Relaxed structures: Sc3GaN

In Sc3GaN, every Sc atom was replaced by Cr or Fe. Each began in the structure of Sc3GaN, and the atoms and the lattice relaxed within its symmetry.

Sc3GaN (Pm-3m), relaxed in r2SCAN (VASP):
{"group": "Pm-3m", "cell": {"a": 4.378}, "sites": [["Ga", "1a", 0, 0, 0], ["N", "1b", 0.5, 0.5, 0.5], ["Sc", "3c", 0, 0.5, 0.5]]}

Sc3GaN (Pm-3m), relaxed in LDA (GPAW):
{"group": "Pm-3m", "cell": {"a": 4.29}, "sites": [["Ga", "1a", 0, 0, 0], ["N", "1b", 0.5, 0.5, 0.5], ["Sc", "3c", 0, 0.5, 0.5]]}

Sc3GaN (Pm-3m), relaxed in MS0 (VASP):
{"group": "Pm-3m", "cell": {"a": 4.393}, "sites": [["Ga", "1a", 0, 0, 0], ["N", "1b", 0.5, 0.5, 0.5], ["Sc", "3c", 0, 0.5, 0.5]]}

Cr3GaN (Pm-3m), relaxed in r2SCAN (VASP):
{"group": "Pm-3m", "cell": {"a": 3.803}, "sites": [["Cr", "3c", 0, 0.5, 0.5], ["Ga", "1a", 0, 0, 0], ["N", "1b", 0.5, 0.5, 0.5]]}

Cr3GaN (Pm-3m), relaxed in LDA (GPAW):
{"group": "Pm-3m", "cell": {"a": 3.75}, "sites": [["Cr", "3c", 0, 0.5, 0.5], ["Ga", "1a", 0, 0, 0], ["N", "1b", 0.5, 0.5, 0.5]]}

Cr3GaN (Pm-3m), relaxed in MS0 (VASP):
{"group": "Pm-3m", "cell": {"a": 3.801}, "sites": [["Cr", "3c", 0, 0.5, 0.5], ["Ga", "1a", 0, 0, 0], ["N", "1b", 0.5, 0.5, 0.5]]}

Fe3GaN (Pm-3m), relaxed in r2SCAN (VASP):
{"group": "Pm-3m", "cell": {"a": 3.695}, "sites": [["Fe", "3c", 0, 0.5, 0.5], ["Ga", "1a", 0, 0, 0], ["N", "1b", 0.5, 0.5, 0.5]]}

Fe3GaN (Pm-3m), relaxed in MS0 (VASP):
{"group": "Pm-3m", "cell": {"a": 3.682}, "sites": [["Fe", "3c", 0, 0.5, 0.5], ["Ga", "1a", 0, 0, 0], ["N", "1b", 0.5, 0.5, 0.5]]}

Fe3GaN (Pm-3m), relaxed in LDA (SIESTA):
{"group": "Pm-3m", "cell": {"a": 3.652}, "sites": [["Fe", "3c", 0, 0.5, 0.5], ["Ga", "1a", 0, 0, 0], ["N", "1b", 0.5, 0.5, 0.5]]}
